Relaxed structures from a DFT study of interstitial H near the interface of amorphous HfO2 on amorphous InGa3Zn2O8

They can include metastable forms and reference structures, such as a clean host or a free molecule. Learned potentials proposed many of the starting structures, and made any amorphous part.

A periodic cell (Ga30HHf40In10O160Zn20, charge -1), relaxed in r2SCAN:
261
Lattice="11 0 0 0 11 0 0 0 25.96" pbc="T T T"
O 6.317 8.408 0.042
Ga 0.89 4.847 0.209
O 0.633 1.31 0.341
Ga 1.846 9.319 0.555
O 4.3 10.98 0.651
O 4.539 5.739 0.756
O 0.634 7.962 0.788
O 3.492 8.451 0.918
Zn 4.771 1.884 0.966
O 10.287 5.822 0.98
In 9.714 2.448 1.066
O 7.707 9.96 1.392
O 1.852 5.484 1.711
O 7.201 5.867 1.729
Zn 7.281 0.866 1.751
Zn 7.103 7.958 1.805
In 9.798 9.831 1.86
O 1.046 10.341 1.924
Ga 1.399 1.287 2.095
Zn 5.717 4.577 2.078
Ga 4.527 9.77 2.085
O 3.159 2.015 2.161
O 6.21 2.622 2.158
Ga 0.53 6.762 2.288
O 9.078 7.781 2.348
O 0.59 3.02 2.369
O 9.363 0.881 2.475
Ga 8.918 5.606 2.542
In 3.49 6.761 2.455
O 8.904 3.72 2.563
Zn 2.652 3.825 2.699
O 5.25 8.077 2.872
O 5.778 0.062 2.995
O 1.725 7.858 3.168
O 4.253 4.892 3.386
O 3.362 10.168 3.467
Zn 7.555 2.88 3.632
O 10.611 5.788 3.583
Zn 4.063 1.016 3.691
Ga 1.528 9.672 3.728
Ga 0.179 4.054 3.876
O 1.193 0.761 4.047
O 10.314 9.658 4.004
O 8.19 6.055 4.301
In 10.104 0.816 4.505
In 9.077 7.955 4.5
Ga 6.762 10.659 4.478
O 1.91 4.238 4.567
Ga 5.467 7.887 4.718
O 7.12 8.895 4.701
O 8.036 0.988 4.935
O 3.481 6.892 4.876
O 10.245 2.973 5.036
O 6.621 3.567 5.115
Ga 3.471 5.042 5.159
O 3.711 1.99 5.253
Ga 7.232 5.198 5.57
O 1.638 9.337 5.587
O 5.913 6.449 5.731
O 5.887 0.263 5.978
In 1.92 1.288 6.001
Ga 2.765 8.03 6.109
Zn 5.081 2.908 6.186
O 4.58 8.71 6.325
O 10.841 0.357 6.548
O 9.757 7.915 6.46
Zn 0.029 9.342 6.669
Ga 7.487 1.131 6.769
Ga 10.442 3.418 6.805
O 4.088 4.541 6.832
Ga 4.745 10.399 7.101
O 1.069 2.692 7.3
O 7.959 5.193 7.288
O 10.543 5.168 7.285
O 3.041 0.052 7.375
Zn 5.661 7.259 7.418
O 6.34 2.336 7.583
O 9.107 2.327 7.589
Ga 9.131 6.631 7.627
O 2.027 7.456 7.688
O 8.345 10.773 7.776
Ga 9.968 0.63 8.224
O 7.424 7.662 8.211
Zn 0.923 5.91 8.279
O 0.384 9.863 8.645
O 5.802 10.403 8.588
In 7.705 3.622 8.72
Ga 4.207 4.701 8.764
Ga 7.463 9.434 8.839
O 4.546 6.697 8.881
Ga 2.194 10.388 8.882
Zn 1.744 2.704 9.02
O 3.763 2.903 9.111
Zn 5.516 1.541 9.168
O 10.212 6.924 9.214
Ga 2.849 7.431 9.419
O 6.001 4.654 9.532
O 3.465 9.216 9.519
O 2.37 5.504 9.575
O 1.944 0.823 9.952
Ga 10.721 8.737 10.018
O 9.957 1.027 10.056
O 7.191 2.079 10.13
O 8.943 9.374 10.117
In 6.358 6.645 10.165
O 8.833 4.194 10.492
O 6.426 8.836 10.46
O 1.355 7.889 10.576
Ga 4.874 9.903 10.632
O 4.83 0.718 10.722
Ga 9.567 5.888 10.696
O 1.159 3.195 10.772
Ga 8.342 0.944 11.002
In 3.36 2.087 11.134
Zn 0.551 0.506 11.207
O 8.172 6.905 11.172
Ga 1.865 4.889 11.404
Zn 7.304 3.485 11.687
O 3.55 4.106 11.664
O 10.996 5.356 11.683
Ga 7.944 8.846 11.677
O 0.082 9.646 11.825
O 5.192 6.632 11.879
In 10.377 3.125 12.113
O 7.65 10.718 12.182
O 4.49 9.364 12.333
O 8.468 2.081 12.513
Ga 1.159 8.092 12.476
Ga 4.802 5.033 12.567
O 2.095 6.37 12.795
O 2.936 1.068 12.86
O 0.143 1.292 12.939
O 6.098 3.851 13.071
Zn 5.695 8.072 13.14
O 1.256 3.762 13.379
O 10.608 7.465 13.38
O 7.598 8.282 13.367
Zn 3.447 10.288 13.546
Zn 10.363 10.439 13.457
O 9.635 4.285 13.752
Hf 0.219 5.562 13.869
O 2.153 8.682 14.002
Hf 7.437 0.856 14.086
Hf 1.838 2.051 14.177
O 4.267 5.307 14.345
Zn 8.996 7.59 14.509
Hf 3.147 6.967 14.692
O 8.873 10.715 14.717
O 5.779 1.891 14.945
O 4.911 7.928 14.896
O 0.299 10.524 15.133
Hf 5.363 3.836 15.203
O 6.164 10.49 15.203
O 8.588 2.17 15.317
O 1.632 5.727 15.339
O 3.044 10.934 15.334
O 3.242 2.91 15.439
O 7.082 4.939 15.629
O 10.031 5.993 15.59
Hf 8.951 4.194 15.729
O 0.724 1.946 15.858
Hf 9.994 0.849 16.105
O 8.014 7.873 16.124
Hf 1.601 9.495 16.166
Hf 4.728 0.613 16.275
Hf 6.174 8.727 16.321
O 2.694 7.713 16.597
O 10.971 8.153 16.783
O 10.993 4.107 16.944
Hf 0.682 6.265 17.059
Hf 1.926 3.096 17.163
O 5.359 3.913 17.206
O 4.64 9.76 17.343
O 5.478 7.147 17.545
O 9.792 10.423 17.542
O 8.466 4.303 17.693
O 6.017 1.026 17.796
O 3.522 1.812 17.834
Hf 9.071 8.482 17.78
O 1.869 10.433 17.806
O 9.611 1.876 17.882
Hf 6.801 5.543 17.865
O 2.179 4.924 18.029
O 7.277 9.516 17.971
Hf 3.81 8.111 18.548
O 1.1 2.126 18.715
O 8.198 6.823 18.716
Hf 10.148 3.678 18.837
Hf 5.297 2.717 18.892
O 10.761 5.808 18.867
O 1.721 7.584 19.014
Hf 9.877 0.445 19.291
Hf 2.533 0.622 19.333
Hf 6.304 10.703 19.365
O 6.121 4.694 19.529
O 10.12 8.466 19.569
O 3.86 6.436 19.729
O 6.929 2.055 19.905
Hf 1.78 5.694 19.937
O 5.236 9.002 19.866
O 4.573 0.885 20.032
O 2.897 9.618 20.07
O 8.879 4.542 20.214
O 8.258 10.661 20.177
O 0.596 10.928 20.164
O 0.66 4.023 20.424
Hf 9.461 6.508 20.43
O 9.757 2.125 20.487
O 4.18 3.409 20.465
Hf 0.943 8.86 20.512
O 2.318 1.651 21.202
Hf 4.76 5.301 21.225
Hf 7.666 3.289 21.261
O 0.418 6.85 21.266
O 8.067 7.741 21.345
Hf 0.502 2.337 21.514
H 6.379 10.184 21.574
Hf 4.297 9.025 21.73
O 2.659 5.587 21.771
Hf 4.2 1.99 22.021
O 6.659 4.906 22.041
O 10.376 9.536 22.023
Hf 8.283 9.635 21.979
O 5.315 7.18 22.068
O 2.337 8.414 22.142
O 9.154 5.715 22.442
O 6.208 2.16 22.543
O 4.182 10.918 22.482
O 4.238 3.981 22.931
Hf 7.261 6.677 22.944
O 8.686 2.844 22.979
Hf 1.644 6.75 23.081
O 0.466 0.957 23.243
O 0.453 3.491 23.151
O 7.393 8.679 23.611
O 8.787 10.795 23.623
Hf 9.639 4.415 23.911
Hf 10.793 10.179 23.866
O 3.194 1.69 24.039
O 0.333 8.188 23.982
O 4.342 8.911 24.002
Hf 7.106 2.194 24.396
O 3.125 6.369 24.424
O 0.342 5.786 24.538
O 5.838 5.962 24.503
Hf 3.966 10.826 24.527
Hf 1.288 2.214 24.647
O 6.085 0.286 24.666
O 8.55 6.432 24.732
Hf 4.162 4.496 24.807
O 1.921 10.238 24.939
O 8.071 3.857 25.168
Hf 7.545 9.997 25.227
Hf 4.678 7.471 25.34
O 5.437 3.003 25.413
Hf 10.21 7.346 25.42
O 10.697 3.504 25.543
O 2.359 3.828 25.496
O 9.669 9.404 25.611
Zn 7.223 5.44 25.836
O 8.18 1.223 25.918

A periodic cell (Ga30HHf40In10O160Zn20, charge -1), relaxed in r2SCAN:
261
Lattice="11 0 0 0 11 0 0 0 25.96" pbc="T T T"
O 6.284 8.363 0.009
Ga 0.869 4.838 0.205
O 0.636 1.327 0.415
Ga 1.814 9.339 0.568
O 4.306 10.971 0.669
O 4.523 5.731 0.755
O 0.484 8.084 0.864
O 3.449 8.434 0.924
Zn 4.769 1.878 0.97
O 10.272 5.835 0.973
In 9.732 2.41 1.096
O 7.701 9.939 1.313
Zn 7.276 0.829 1.692
O 1.829 5.508 1.692
O 7.184 5.842 1.711
Zn 7.08 7.951 1.778
In 9.794 9.788 1.818
O 1.064 10.359 1.96
Ga 1.416 1.287 2.143
O 6.213 2.608 2.142
Zn 5.698 4.56 2.057
Ga 4.509 9.758 2.094
O 3.172 2.017 2.187
Ga 0.508 6.772 2.285
O 0.608 3.031 2.408
O 9.019 7.77 2.351
O 9.344 0.835 2.475
Ga 8.9 5.597 2.526
In 3.478 6.75 2.46
O 8.909 3.708 2.564
Zn 2.628 3.831 2.707
O 5.24 8.066 2.868
O 5.788 0.043 2.989
O 1.723 7.842 3.171
O 4.242 4.881 3.387
O 3.366 10.152 3.496
Zn 7.543 2.862 3.61
O 10.592 5.797 3.581
Zn 4.078 1.004 3.7
Ga 1.522 9.651 3.738
Ga 0.166 4.067 3.898
O 10.314 9.625 3.99
O 1.184 0.749 4.078
O 8.174 6.032 4.291
In 10.093 0.783 4.501
In 9.063 7.934 4.493
Ga 6.759 10.634 4.474
O 1.899 4.264 4.587
Ga 5.454 7.864 4.718
O 7.106 8.87 4.715
O 8.031 0.955 4.944
O 3.485 6.888 4.883
O 10.242 2.955 5.038
O 6.619 3.534 5.109
Ga 3.474 5.036 5.168
O 3.699 1.966 5.264
Ga 7.221 5.171 5.553
O 1.633 9.315 5.602
O 5.899 6.416 5.726
O 5.877 0.229 5.981
In 1.917 1.245 6.016
Ga 2.766 8.014 6.127
Zn 5.074 2.888 6.177
O 4.582 8.68 6.351
O 9.748 7.886 6.456
O 10.822 0.321 6.557
Zn 0.016 9.313 6.673
Ga 7.464 1.098 6.768
Ga 10.447 3.387 6.806
O 4.085 4.516 6.845
Ga 4.748 10.37 7.118
O 1.065 2.65 7.312
O 10.541 5.135 7.295
O 7.948 5.175 7.275
O 3.043 0.019 7.395
Zn 5.667 7.222 7.418
O 6.32 2.309 7.579
O 9.096 2.301 7.573
Ga 9.127 6.604 7.622
O 2.043 7.418 7.707
O 8.322 10.742 7.781
Ga 9.938 0.614 8.212
O 7.419 7.636 8.223
Zn 0.935 5.872 8.276
O 5.786 10.389 8.622
In 7.7 3.592 8.679
O 0.396 9.812 8.653
Ga 4.211 4.657 8.777
O 4.555 6.65 8.886
Ga 7.461 9.406 8.855
Ga 2.199 10.334 8.892
Zn 1.772 2.652 9.021
O 3.773 2.86 9.145
Zn 5.469 1.538 9.185
O 10.216 6.895 9.207
Ga 2.861 7.386 9.444
O 3.472 9.174 9.55
O 6.015 4.613 9.574
O 2.378 5.459 9.591
O 1.946 0.771 9.964
O 9.926 0.995 10.041
Ga 10.73 8.689 10.017
O 7.19 2.03 10.086
O 8.958 9.322 10.125
In 6.337 6.629 10.19
O 8.877 4.15 10.434
O 6.445 8.821 10.477
O 1.355 7.843 10.593
Ga 4.886 9.886 10.643
Ga 9.569 5.859 10.673
O 4.834 0.707 10.777
O 1.149 3.141 10.762
Ga 8.325 0.917 11.02
Zn 0.506 0.437 11.16
In 3.307 2.002 11.208
O 8.162 6.848 11.174
Ga 1.854 4.814 11.409
Zn 7.242 3.457 11.553
O 3.546 4.029 11.682
O 10.99 5.319 11.676
Ga 7.97 8.794 11.69
O 5.085 6.687 11.858
O 0.088 9.603 11.857
In 10.291 3.133 12.031
O 7.717 10.665 12.218
O 4.533 9.361 12.354
O 8.364 2.094 12.499
Ga 4.745 5.064 12.516
Ga 1.146 8.043 12.489
O 10.975 1.273 12.827
O 2.115 6.316 12.802
O 2.792 0.942 12.91
O 6.24 4.117 12.956
Zn 5.701 8.06 13.193
O 1.26 3.698 13.346
O 10.595 7.414 13.382
O 7.606 8.222 13.376
Zn 10.364 10.402 13.489
Zn 3.492 10.233 13.589
O 9.69 4.213 13.784
Hf 0.245 5.527 13.865
O 2.128 8.619 14.039
Hf 7.423 0.802 14.104
Hf 1.555 1.919 14.129
O 4.299 5.24 14.356
Zn 8.928 7.452 14.555
O 5.725 2.024 14.687
Hf 3.189 6.919 14.7
O 8.919 10.67 14.766
Hf 5.736 4.019 15.04
O 4.917 7.958 14.958
O 0.524 10.783 15.067
O 8.464 2.137 15.34
O 1.65 5.681 15.346
O 6.128 10.62 15.266
O 3.014 2.464 15.501
O 7.311 5.088 15.55
O 3.315 10.61 15.456
O 10.06 5.978 15.587
O 0.402 2.158 15.792
Hf 9.117 4.101 15.779
Hf 4.588 1.012 16.099
Hf 1.607 9.449 16.115
Hf 9.926 0.834 16.173
O 7.97 7.931 16.161
Hf 6.178 8.875 16.435
O 2.695 7.64 16.582
O 0.004 8.143 16.701
O 5.381 3.905 17.002
O 10.937 4.141 17.014
Hf 0.692 6.23 17.077
Hf 1.791 2.977 17.177
O 5.453 7.175 17.51
O 5.915 1.193 17.613
O 10.103 10.42 17.598
O 8.384 4.291 17.661
Hf 6.824 5.651 17.812
Hf 9.152 8.543 17.763
O 2.336 10.063 17.792
O 3.464 1.86 17.88
O 9.513 1.882 17.89
O 7.495 9.73 17.901
O 2.165 4.814 18.002
O 4.984 9.684 17.952
Hf 3.678 8.079 18.428
O 1.021 1.759 18.612
O 8.186 6.884 18.659
Hf 5.229 2.834 18.794
Hf 9.97 3.739 18.874
O 10.72 5.785 18.876
O 1.639 7.479 18.964
Hf 6.402 10.936 19.222
Hf 2.648 0.45 19.3
Hf 10.098 0.544 19.374
O 5.994 4.772 19.388
O 10.098 8.362 19.57
O 3.824 6.451 19.673
O 6.865 2.095 19.782
O 0.855 10.518 19.836
Hf 1.766 5.585 19.926
O 4.589 0.922 20.007
O 3.303 9.366 20.093
O 8.358 10.824 20.135
O 8.699 4.647 20.178
O 0.677 3.897 20.293
O 9.624 2.358 20.406
O 4.108 3.428 20.409
Hf 9.435 6.516 20.438
Hf 0.945 8.697 20.521
O 6.145 9.742 20.946
H 10.648 0.632 21.222
O 2.249 1.546 21.156
Hf 7.671 3.21 21.245
Hf 4.741 5.295 21.155
O 0.399 6.703 21.283
O 8.02 7.666 21.322
Hf 0.433 2.3 21.547
O 2.659 5.56 21.745
Hf 8.108 9.613 21.795
Hf 4.372 9.017 21.857
O 10.293 9.392 21.934
Hf 4.156 1.976 21.963
O 6.636 4.871 21.962
O 5.287 7.149 22.018
O 2.287 8.396 22.158
O 6.206 2.127 22.478
O 9.126 5.675 22.474
O 4.194 10.939 22.518
O 4.226 3.937 22.887
Hf 7.224 6.634 22.932
O 8.701 2.779 22.959
Hf 1.628 6.726 23.071
O 0.444 3.467 23.177
O 0.428 0.926 23.356
O 7.197 8.682 23.489
O 8.672 10.734 23.474
Hf 10.661 10.133 23.729
Hf 9.642 4.366 23.892
O 3.17 1.704 24.042
O 0.348 8.184 23.993
O 4.284 8.903 24.022
Hf 7.093 2.181 24.372
O 3.103 6.332 24.41
O 0.309 5.775 24.536
O 5.786 5.933 24.47
Hf 3.923 10.847 24.552
O 6.075 0.289 24.674
Hf 1.271 2.178 24.694
O 8.477 6.562 24.737
Hf 4.14 4.452 24.759
O 1.948 10.267 24.978
O 8.006 3.913 25.058
Hf 7.493 9.926 25.131
O 5.42 2.985 25.399
Hf 10.189 7.343 25.398
Hf 4.628 7.434 25.352
O 2.341 3.826 25.503
O 9.596 9.402 25.497
O 10.664 3.497 25.566
Zn 7.198 5.473 25.809
O 8.199 1.274 25.886

A periodic cell (Ga30HHf40In10O160Zn20, charge -1), relaxed in r2SCAN:
261
Lattice="11 0 0 0 11 0 0 0 25.96" pbc="T T T"
Ga 0.869 4.82 0.255
O 0.68 1.345 0.358
O 4.246 0 0.641
Ga 1.842 9.369 0.555
O 4.524 5.751 0.695
O 0.611 8.02 0.784
O 10.3 5.826 0.932
O 3.48 8.476 0.889
Zn 4.771 1.876 1.065
In 9.757 2.44 1.117
O 7.726 9.986 1.289
Zn 7.316 0.872 1.744
O 1.861 5.518 1.693
O 7.203 5.878 1.668
Zn 7.103 7.993 1.798
In 9.806 9.832 1.854
O 1.048 10.374 1.913
Ga 1.417 1.312 2.139
O 6.26 2.63 2.12
Zn 5.771 4.579 2.135
Ga 4.515 9.792 2.096
O 3.164 2.044 2.197
Ga 0.532 6.79 2.281
O 9.071 7.795 2.294
O 0.595 3.072 2.352
O 9.349 0.871 2.468
O 8.876 3.738 2.524
Ga 8.902 5.617 2.54
In 3.488 6.787 2.486
Zn 2.683 3.855 2.73
O 5.259 8.094 2.833
O 5.772 0.071 2.963
O 1.724 7.886 3.147
O 4.28 4.931 3.369
O 10.598 5.811 3.55
O 3.345 10.176 3.467
Zn 4.053 1.004 3.749
Zn 7.591 2.838 3.663
Ga 1.5 9.689 3.741
Ga 0.198 4.09 3.896
O 1.188 0.788 4.041
O 10.342 9.656 3.978
O 8.162 6.081 4.263
In 10.102 0.817 4.532
In 9.08 7.97 4.496
Ga 6.76 10.688 4.467
O 1.931 4.305 4.551
Ga 5.474 7.918 4.708
O 7.126 8.918 4.652
O 8.024 1.038 4.918
O 3.479 6.924 4.862
O 10.236 3.005 5.023
O 6.586 3.601 5.068
Ga 3.504 5.077 5.179
O 3.694 2.024 5.265
Ga 7.221 5.214 5.553
O 1.633 9.356 5.596
O 5.904 6.469 5.717
O 5.89 0.273 5.979
In 1.915 1.292 6.033
Ga 2.771 8.056 6.12
Zn 5.085 2.925 6.186
O 4.587 8.724 6.331
O 9.739 7.948 6.465
O 10.842 0.377 6.56
Zn 0.026 9.36 6.693
Ga 7.489 1.147 6.776
Ga 10.437 3.443 6.805
O 4.102 4.561 6.854
Ga 4.75 10.411 7.112
O 1.077 2.746 7.299
O 7.924 5.217 7.285
O 10.525 5.206 7.256
O 3.047 0.064 7.408
Zn 5.658 7.268 7.417
O 9.11 2.35 7.6
O 6.333 2.353 7.587
Ga 9.119 6.646 7.616
O 2.034 7.477 7.704
O 8.343 10.797 7.805
Ga 9.969 0.661 8.246
Zn 0.933 5.916 8.239
O 7.408 7.677 8.248
O 5.792 10.425 8.616
In 7.697 3.638 8.712
O 0.378 9.893 8.674
Ga 4.218 4.694 8.783
O 4.554 6.688 8.898
Ga 7.456 9.455 8.858
Ga 2.198 10.391 8.906
Zn 1.748 2.698 9.022
O 3.769 2.892 9.136
Zn 5.509 1.513 9.169
O 10.197 6.942 9.214
Ga 2.85 7.433 9.434
O 6.005 4.634 9.636
O 2.361 5.51 9.579
O 3.463 9.217 9.572
O 1.968 0.824 10.003
Ga 10.709 8.732 10.006
O 9.941 1.068 10.104
O 7.187 2.068 10.12
In 6.358 6.664 10.17
O 8.938 9.396 10.16
O 8.842 4.186 10.521
O 6.417 8.849 10.505
O 1.34 7.901 10.593
Ga 9.553 5.903 10.672
Ga 4.863 9.903 10.678
O 4.877 0.72 10.795
O 1.116 3.204 10.765
Ga 8.308 0.916 11.006
In 3.382 2.069 11.146
Zn 0.529 0.516 11.205
O 8.167 6.906 11.218
Ga 1.841 4.889 11.369
Zn 7.216 3.46 11.628
O 3.517 4.093 11.685
O 10.991 5.406 11.678
Ga 7.939 8.829 11.702
O 5.188 6.651 11.907
O 0.099 9.671 11.865
In 10.297 3.137 12.001
O 7.646 10.703 12.227
O 4.46 9.363 12.389
O 8.396 2.075 12.529
Ga 4.798 5.03 12.523
Ga 1.15 8.117 12.479
O 2.098 6.409 12.796
O 2.943 1.097 12.93
O 0.11 1.344 12.953
O 6.075 3.846 13.081
Zn 5.679 8.078 13.178
O 1.265 3.827 13.345
O 10.607 7.496 13.432
O 7.576 8.295 13.413
Zn 10.36 10.456 13.458
Zn 3.423 10.311 13.583
O 9.63 4.271 13.72
Hf 0.201 5.573 13.825
Hf 7.444 0.853 14.059
Hf 1.761 2.122 14.111
O 2.128 8.683 14.063
O 4.244 5.282 14.319
Zn 8.988 7.618 14.509
Hf 3.153 6.941 14.647
O 8.879 10.705 14.735
O 5.75 1.867 14.9
O 4.924 7.909 14.968
O 0.324 10.526 15.139
Hf 5.324 3.817 15.16
O 6.185 10.471 15.245
O 8.58 2.156 15.319
O 1.63 5.729 15.298
O 3.114 10.798 15.445
O 3.207 2.882 15.475
O 7.05 4.933 15.605
O 10.031 5.932 15.598
Hf 8.902 4.173 15.653
O 0.723 1.92 15.837
Hf 9.997 0.834 16.09
Hf 1.584 9.426 16.138
O 8.036 7.842 16.168
Hf 4.78 0.594 16.262
Hf 6.216 8.728 16.357
O 2.711 7.653 16.589
O 10.99 8.078 16.777
O 0.013 4.027 16.951
Hf 0.64 6.148 17.003
Hf 1.936 2.979 17.168
O 5.317 3.973 17.18
O 4.821 9.783 17.531
O 10.002 10.383 17.546
O 8.471 4.295 17.648
O 5.506 7.188 17.606
O 6.103 1.178 17.704
Hf 6.812 5.55 17.814
Hf 9.131 8.472 17.792
O 3.559 1.77 17.858
O 9.596 1.828 17.885
O 2.174 10.061 17.905
O 2.19 4.848 17.977
O 7.405 9.585 18.007
Hf 3.691 8.099 18.392
O 1.111 1.765 18.643
O 8.222 6.8 18.704
Hf 5.306 2.775 18.842
Hf 10.112 3.633 18.793
O 10.776 5.762 18.854
O 1.712 7.562 19.048
Hf 10.206 0.448 19.252
Hf 2.746 0.453 19.321
Hf 6.585 10.976 19.316
O 6.179 4.674 19.5
O 3.873 6.407 19.63
O 10.13 8.395 19.589
O 7.005 2.096 19.854
Hf 1.825 5.656 19.875
O 4.721 0.92 19.999
O 3.495 9.426 20.033
O 8.896 4.471 20.177
O 0.87 10.728 20.187
O 8.49 10.82 20.157
O 0.78 3.933 20.261
O 4.21 3.42 20.448
Hf 9.473 6.445 20.401
O 9.945 2.082 20.484
Hf 0.93 8.737 20.552
O 6.258 9.764 20.986
O 2.435 1.573 21.14
Hf 7.633 3.332 21.249
Hf 4.741 5.318 21.18
O 0.408 6.745 21.282
O 8.143 7.656 21.36
Hf 0.663 2.367 21.477
O 2.685 5.577 21.721
Hf 8.212 9.607 21.839
Hf 4.45 9.051 21.853
Hf 4.25 2.011 22.032
O 6.629 4.898 22.004
O 5.348 7.183 21.989
O 10.354 9.457 21.97
O 2.341 8.417 22.093
O 9.104 5.549 22.381
O 6.284 2.17 22.529
O 4.283 10.965 22.522
H 9.214 1.765 22.899
O 8.812 2.654 22.938
O 4.257 3.973 22.926
Hf 7.267 6.655 22.946
O 0.493 3.522 23.096
Hf 1.673 6.752 23.063
O 0.398 0.986 23.208
O 7.298 8.704 23.506
O 8.751 10.81 23.47
Hf 10.77 10.149 23.783
Hf 9.73 4.461 23.908
O 3.167 1.697 23.998
O 0.385 8.18 23.962
O 4.298 8.918 24.004
O 3.146 6.375 24.376
Hf 6.982 2.201 24.481
O 0.333 5.779 24.504
O 5.838 5.986 24.456
Hf 3.917 10.843 24.555
O 6.059 0.288 24.685
Hf 1.281 2.198 24.651
O 8.582 6.495 24.661
Hf 4.136 4.522 24.819
O 7.99 3.948 24.888
O 1.884 10.273 24.903
Hf 7.544 9.988 25.154
O 5.373 2.994 25.436
Hf 10.239 7.37 25.41
Hf 4.68 7.473 25.378
O 10.669 3.485 25.524
O 2.325 3.842 25.456
O 9.649 9.413 25.474
Zn 7.244 5.478 25.791
O 8.206 1.297 25.852
O 6.346 8.398 25.937
